Relaxed structures: C2/m Ga4GeO8(001) on P-3m1 Ho2O2Se(01-11)

3 cells of Ga4GeO8(001) on 2 of Ho2O2Se(01-11), with [130] along [2-1-10]; the film is strained by +4.5% and −1.0% in the plane and −1.1% along its normal. The learned potential PET-MAD placed the film on the substrate, for up to three pairs of terminations. DFT then relaxed up to 6 Å on each side of the interface, with the rest of the substrate held and the rest of the film rigid, and the same atoms of each slab alone.

The interface (36 Ga, 9 Ge, 28 Ho, 100 O and 14 Se atoms), relaxed in r2SCAN+rVV10:
187
Lattice="-7.5793 0 0 1.8948 -7.5002 0 0 0 56" pbc="T T F"
O -3.791 -3.059 6.552
O -0.002 -3.059 6.552
Se -3.789 -6.402 7.025
Se 0.001 -6.402 7.025
Ho -5.686 -4.048 7.149
Ho -1.897 -4.048 7.149
Ho -3.791 -1.102 7.516
Ho -0.001 -1.102 7.516
O -5.684 -2.055 8.256
O -1.894 -2.055 8.256
O -5.683 -4.591 9.346
O -1.893 -4.591 9.346
Ho -3.79 -5.584 10.083
Ho 0 -5.584 10.083
Se -3.789 -0.307 10.28
Se 0 -0.307 10.28
Ho -5.683 -2.568 10.416
Ho -1.893 -2.568 10.416
O -3.788 -3.565 11.122
O 0.002 -3.565 11.122
O -3.79 -6.027 12.372
O 0 -6.027 12.372
Ho -5.684 -7.011 13.11
Ho -1.895 -7.011 13.11
Se -5.684 -1.756 13.234
Se -1.895 -1.756 13.234
Ho -3.79 -4.001 13.358
Ho 0 -4.001 13.358
O -5.685 -4.985 14.096
O -1.895 -4.985 14.096
O -5.684 -7.463 15.323
O -1.895 -7.463 15.323
Ho -5.684 -0.947 16.061
Ho -1.895 -0.947 16.061
Se -3.79 -3.192 16.185
Se 0 -3.192 16.185
Ho -5.685 -5.437 16.309
Ho -1.895 -5.437 16.309
O -3.79 -6.421 17.047
O 0 -6.421 17.047
O -5.684 -1.399 18.274
O -1.895 -1.399 18.274
Ho -3.79 -2.383 19.012
Ho 0 -2.383 19.012
Se -5.684 -4.628 19.136
Se -1.895 -4.628 19.136
Ho -3.79 -6.873 19.26
Ho 0 -6.873 19.26
O -3.79 -0.357 19.998
O 0 -0.357 19.998
O -3.788 -2.852 21.227
O -0.009 -2.834 21.207
Ho -5.71 -3.822 21.945
Ho -1.871 -3.829 21.962
Se 0.009 -6.078 22.133
Se -3.804 -6.047 22.085
Ho -3.797 -0.822 22.207
Ho -0.006 -0.808 22.213
O -5.715 -1.81 22.926
O -1.882 -1.793 22.926
O -5.722 -4.295 24.163
O -1.823 -4.285 24.173
Ho -3.784 -5.243 24.792
Se -3.867 -0.01 24.936
Ho 0.023 -5.321 25.086
Ho -1.902 -2.206 25.124
Ho -5.674 -2.306 25.155
Se -7.542 -0.019 25.213
O -3.693 -3.26 25.794
O -0.158 -3.188 26.057
O -5.996 -4.583 27.101
O -0.661 -6.233 27.163
O -5.148 -1.739 27.221
O -2.031 -1.811 27.56
Ga -3.647 -2.718 27.706
Ga 0.251 -3.522 27.835
Ga -1.639 -0.096 28.03
O -3.434 -4.624 28.114
Ga -1.949 -5.689 28.347
O -5.529 -7.145 28.4
Ga -5.107 -5.359 28.45
Ga -6.007 -0.786 28.459
O -2.826 -7.127 29.146
O -0.76 -4.516 29.125
O -6.764 -2.311 29.173
O -0.302 -7.233 29.84
O -4.072 -2.218 29.78
O -5.806 -4.729 30.045
Ge -3.793 -0.461 30.54
Ge -5.713 -2.875 30.616
Ge -0.055 -5.266 30.671
O -1.793 -5.812 31.181
O -5.647 -0.945 31.172
O 0.123 -3.467 31.29
O 0.649 -5.888 32.232
O -5.033 -3.341 32.243
O -3.187 -0.841 32.21
Ga -2.541 -5.305 32.753
Ga -0.647 -2.805 32.753
Ga -6.331 -0.305 32.753
O -4.252 -5.967 32.937
O -2.357 -3.467 32.937
O -0.462 -0.967 32.937
Ga -0.065 -7.301 33.362
Ga -5.75 -4.801 33.362
Ga -3.855 -2.3 33.362
O -1.556 -6.137 34.127
O 0.338 -3.637 34.127
O -5.346 -1.137 34.127
O 1.055 -6.199 34.716
O -4.63 -3.698 34.716
O -2.735 -1.198 34.716
Ga -0.432 -5.032 35.483
Ga -6.117 -2.532 35.483
Ga -4.222 -0.032 35.483
O -3.821 -6.358 35.906
O -1.926 -3.858 35.906
O -0.031 -1.358 35.906
Ga -5.531 -7.02 36.091
Ga -3.636 -4.52 36.091
Ga -1.741 -2.02 36.091
O -1.069 -6.524 36.578
O 0.826 -4.024 36.578
O -4.859 -1.524 36.578
O 1.365 -6.434 37.694
O -4.32 -3.934 37.694
O -2.425 -1.434 37.694
Ge -0.453 -6.995 38.225
Ge -6.138 -4.494 38.225
Ge -4.243 -1.994 38.225
O -0.381 -5.062 38.757
O -6.066 -2.562 38.757
O -4.171 -0.062 38.757
O 0.15 -7.478 39.874
O -5.534 -4.978 39.874
O -3.639 -2.478 39.874
Ga -2.961 -6.973 40.36
Ga -1.066 -4.473 40.36
Ga -6.75 -1.973 40.36
O -2.776 -5.135 40.544
O -0.881 -2.635 40.544
O -6.566 -0.135 40.544
Ga 1.41 -6.469 40.969
Ga -4.274 -3.969 40.969
Ga -2.379 -1.469 40.969
O -0.081 -5.305 41.734
O -5.765 -2.805 41.734
O -3.871 -0.305 41.734
O -5.049 -5.367 42.322
O -3.154 -2.866 42.322
O -1.259 -0.366 42.322
Ga -0.852 -6.7 43.089
Ga 1.043 -4.2 43.089
Ga -4.641 -1.7 43.089
O -2.345 -5.526 43.513
O -0.45 -3.026 43.513
O -6.135 -0.526 43.513
Ga -4.055 -6.188 43.697
Ga -2.16 -3.688 43.697
Ga -0.265 -1.188 43.697
O 0.407 -5.692 44.185
O -5.278 -3.192 44.185
O -3.383 -0.692 44.185
O -4.777 -5.583 45.24
O -2.883 -3.083 45.24
O -0.988 -0.583 45.24
Ge 1.035 -6.193 45.831
Ge -4.65 -3.693 45.831
Ge -2.755 -1.193 45.831
O -0.701 -6.809 46.555
O -6.386 -4.309 46.555
O -4.491 -1.809 46.555
O -5.585 -6.935 47.257
O -3.69 -4.435 47.257
O -1.795 -1.935 47.257
Ga -4.53 -5.771 48.262
Ga -2.636 -3.271 48.262
Ga -0.741 -0.771 48.262
Ga -1.206 -6.38 48.373
Ga 0.689 -3.88 48.373
Ga -4.995 -1.38 48.373
O -3.028 -6.96 48.561
O -1.133 -4.46 48.561
O -6.817 -1.96 48.561
O 0.001 -7.349 49.295
O -5.683 -4.849 49.295
O -3.789 -2.349 49.295

The strained slab of C2/m Ga4GeO8(001) alone (36 Ga, 9 Ge and 72 O atoms), relaxed in r2SCAN+rVV10:
117
Lattice="-7.5793 0 0 1.8948 -7.5002 0 0 0 35.84" pbc="T T F"
O -0.915 -6.649 6.853
O 0.979 -4.149 6.853
O -4.705 -1.649 6.853
O -5.463 -7.045 7.581
O -3.568 -4.546 7.581
O -1.673 -2.046 7.581
Ga -5.391 -5.126 7.763
Ga -3.496 -2.626 7.763
Ga -1.601 -0.126 7.763
Ga -2.072 -5.731 7.891
Ga -0.177 -3.231 7.891
Ga -5.862 -0.731 7.891
O -2.907 -7.072 8.903
O -1.012 -4.571 8.903
O -6.696 -2.071 8.903
O -0.206 -7.201 9.578
O -5.89 -4.701 9.579
O -3.995 -2.2 9.578
Ge -0.033 -5.328 10.315
Ge -5.717 -2.828 10.315
Ge -3.823 -0.328 10.314
O -1.792 -5.944 10.933
O 0.103 -3.443 10.933
O -5.582 -0.944 10.933
O 0.646 -5.867 11.923
O -5.038 -3.367 11.923
O -3.144 -0.866 11.923
Ga -2.539 -5.317 12.455
Ga -0.644 -2.817 12.455
Ga -6.329 -0.317 12.455
O -4.249 -5.978 12.639
O -2.354 -3.478 12.639
O -0.46 -0.978 12.639
Ga -0.063 -7.312 13.064
Ga -5.747 -4.812 13.064
Ga -3.852 -2.312 13.064
O -1.554 -6.148 13.829
O 0.341 -3.648 13.829
O -5.344 -1.148 13.829
O 1.057 -6.21 14.418
O -4.627 -3.71 14.418
O -2.732 -1.21 14.418
Ga -0.43 -5.044 15.185
Ga -6.114 -2.544 15.185
Ga -4.22 -0.044 15.185
O -3.818 -6.369 15.608
O -1.923 -3.869 15.608
O -0.029 -1.369 15.608
Ga -5.528 -7.031 15.793
Ga -3.633 -4.531 15.793
Ga -1.738 -2.031 15.793
O -1.066 -6.536 16.28
O 0.828 -4.036 16.28
O -4.856 -1.536 16.28
O 1.367 -6.445 17.396
O -4.317 -3.945 17.396
O -2.422 -1.445 17.396
Ge -0.451 -7.006 17.927
Ge -6.135 -4.506 17.927
Ge -4.241 -2.006 17.927
O -0.379 -5.073 18.459
O -6.063 -2.573 18.459
O -4.168 -0.073 18.459
O 0.153 -7.489 19.576
O -5.531 -4.989 19.576
O -3.637 -2.489 19.576
Ga -2.958 -6.985 20.062
Ga -1.063 -4.485 20.062
Ga -6.748 -1.985 20.062
O -2.774 -5.146 20.245
O -0.879 -2.646 20.245
O -6.563 -0.146 20.245
Ga 1.413 -6.48 20.671
Ga -4.272 -3.98 20.671
Ga -2.377 -1.48 20.671
O -0.078 -5.316 21.436
O -5.763 -2.816 21.436
O -3.868 -0.316 21.436
O -5.046 -5.378 22.025
O -3.152 -2.878 22.025
O -1.257 -0.378 22.025
Ga -0.849 -6.712 22.791
Ga 1.046 -4.212 22.791
Ga -4.639 -1.712 22.791
O -2.343 -5.537 23.215
O -0.448 -3.037 23.215
O -6.132 -0.537 23.215
Ga -4.053 -6.199 23.399
Ga -2.158 -3.699 23.399
Ga -0.263 -1.199 23.399
O 0.409 -5.704 23.887
O -5.275 -3.204 23.887
O -3.38 -0.704 23.887
O -4.775 -5.594 24.942
O -2.88 -3.094 24.942
O -0.985 -0.594 24.942
Ge 1.037 -6.204 25.533
Ge -4.647 -3.704 25.533
Ge -2.752 -1.204 25.533
O -0.699 -6.82 26.257
O -6.383 -4.32 26.257
O -4.488 -1.82 26.257
O -5.582 -6.946 26.959
O -3.688 -4.446 26.959
O -1.793 -1.946 26.959
Ga -4.528 -5.782 27.964
Ga -2.633 -3.282 27.964
Ga -0.738 -0.782 27.964
Ga -1.203 -6.391 28.075
Ga 0.692 -3.891 28.075
Ga -4.993 -1.391 28.075
O -3.025 -6.972 28.263
O -1.13 -4.472 28.263
O -6.815 -1.972 28.263
O 0.003 -7.36 28.997
O -5.681 -4.86 28.997
O -3.786 -2.36 28.997
